Relaxed crystal structures

NaLiO6 (I-42d), relaxed in r2SCAN:
{"group": "I-42d", "cell": {"a": 7.343, "c": 7.171}, "sites": [["Li", "4a", 0, 0, 0], ["Na", "4b", 0, 0, 0.5], ["O", "8d", 0.2633, 0.25, 0.125], ["O", "16e", 0.1663, 0.1048, 0.1794]]}

CaO6 (Fddd), relaxed in r2SCAN:
{"group": "Fddd", "origin": 1, "cell": {"a": 9.129, "b": 10.319, "c": 9.089}, "sites": [["Ca", "8a", 0, 0, 0], ["O", "16e", 0.3303, 0, 0], ["O", "32h", 0.2455, 0.0925, 0.058]]}
